Relaxed structures: Al0.625Ga0.375As0.3125Sb0.6875/GaSb on In0.875Ga0.125As(001)

Each layer is strained to the substrate's lattice, and an alloy is one quasirandom cell.

Bulk Al0.625Ga0.375As0.3125Sb0.6875, strained in its (001) plane (10 Al, 5 As, 6 Ga and 11 Sb atoms), relaxed in r2SCAN+rVV10:
32
Lattice="8.5305 0 0 0 8.5305 0 0 0 11.9064" pbc="T T T"
Ga 4.266 0.114 0.627
Al 8.529 0.01 0.68
Ga 4.249 4.153 0.653
Ga 0.013 4.26 0.706
Sb 2.142 0.042 2.222
Sb 6.389 0.041 2.226
Sb 2.133 4.225 2.217
Sb 6.398 4.228 2.22
Al 2.146 6.382 3.715
Al 6.388 6.398 3.742
Al 2.026 2.152 3.84
Al 6.514 2.136 3.862
Sb 4.255 2.148 5.285
As 0.022 2.153 5.316
Sb 0.019 6.383 5.297
Sb 4.25 6.376 5.293
Al 0.106 0.11 6.738
Al 4.152 -0.001 6.803
Al 0.01 4.161 6.816
Ga 4.262 4.257 6.846
As 2.126 0.032 8.208
Sb 6.399 0.023 8.194
As 2.144 4.233 8.187
As 6.39 4.226 8.18
Ga 2.126 6.381 9.509
Al 2.231 2.147 9.591
Ga 6.406 6.29 9.564
Al 6.286 2.237 9.67
Sb 0.01 2.162 11.063
As 4.243 2.154 11.075
Sb 0.011 6.372 11.073
Sb 4.256 6.38 11.084

A superlattice of the two layers (15 Al, 6 As, 33 Ga and 42 Sb atoms), relaxed in r2SCAN:
96
Lattice="8.5305 0 0 0 8.5305 0 0 0 36.3929" pbc="T T T"
Ga 4.269 0.032 0.749
Ga 4.283 4.233 0.724
Ga 8.515 4.265 0.657
Al 0.001 8.529 0.688
Sb 2.102 4.237 2.197
Sb 2.114 0.025 2.27
Sb 6.423 0.025 2.276
Sb 6.431 4.241 2.259
Al 2.114 6.362 3.741
Al 2.019 2.166 3.836
Al 6.42 6.394 3.79
Al 6.526 2.137 3.878
As 0.029 2.158 5.327
Sb 4.253 2.152 5.272
Sb 4.245 6.372 5.285
Sb 0.024 6.38 5.351
Al 4.149 0.002 6.787
Al 0.11 0.119 6.751
Al 0.013 4.154 6.831
Ga 4.261 4.255 6.838
As 2.133 0.037 8.199
Sb 6.393 0.026 8.186
As 2.148 4.229 8.18
As 6.387 4.22 8.172
Ga 6.403 6.285 9.546
Ga 2.129 6.381 9.489
Al 2.231 2.149 9.574
Al 6.286 2.239 9.658
Sb 0.015 2.168 11.043
As 4.237 2.16 11.046
Sb 0.015 6.368 11.047
Sb 4.252 6.378 11.06
Al 8.528 0.01 12.548
Ga 4.264 0.121 12.483
Ga 4.233 4.151 12.531
Ga 0.029 4.264 12.598
Sb 2.146 0.045 14.074
Sb 6.381 0.045 14.073
Sb 2.141 4.225 14.133
Sb 6.389 4.225 14.074
Al 2.166 6.415 15.593
Al 6.362 6.4 15.57
Al 2.026 2.119 15.725
Al 6.503 2.135 15.704
As 8.523 2.127 17.15
Sb 8.524 6.404 17.097
Sb 4.269 2.131 17.157
Sb 4.271 6.402 17.175
Ga 8.524 0.081 18.586
Ga 8.528 4.184 18.576
Ga 4.27 0.011 18.698
Ga 4.265 4.256 18.691
Sb 2.104 0.018 20.171
Sb 6.425 0.018 20.182
Sb 2.103 4.249 20.168
Sb 6.425 4.249 20.172
Ga 2.124 2.134 21.726
Ga 6.407 2.136 21.73
Ga 2.102 6.398 21.69
Ga 6.428 6.396 21.696
Sb 4.264 6.397 23.208
Sb 0.001 2.134 23.269
Sb 4.264 2.134 23.25
Sb 0.001 6.398 23.264
Ga 0 0 24.796
Ga 0.001 4.266 24.797
Ga 4.265 4.275 24.775
Ga 4.265 8.521 24.773
Sb 2.138 4.268 26.323
Sb 6.393 4.268 26.324
Sb 2.137 8.528 26.322
Sb 6.394 8.528 26.322
Ga 2.134 2.133 27.859
Ga 6.397 2.132 27.86
Ga 2.134 6.398 27.861
Ga 6.398 6.398 27.863
Sb 0.002 2.133 29.405
Sb 4.265 2.132 29.397
Sb 0.002 6.397 29.4
Sb 4.264 6.399 29.397
Ga 4.263 0 30.933
Ga 0.002 4.27 30.948
Ga 4.265 4.265 30.929
Ga 0.003 8.526 30.945
Sb 2.144 4.27 32.479
Sb 6.388 4.271 32.475
Sb 2.141 8.526 32.483
Sb 6.391 8.524 32.471
Ga 2.138 2.135 34.012
Ga 6.395 2.13 33.997
Ga 2.157 6.395 34.032
Ga 6.376 6.399 34.023
Sb 8.525 2.132 35.526
Sb 8.527 6.397 35.527
Sb 4.273 2.126 35.551
Sb 4.272 6.403 35.611
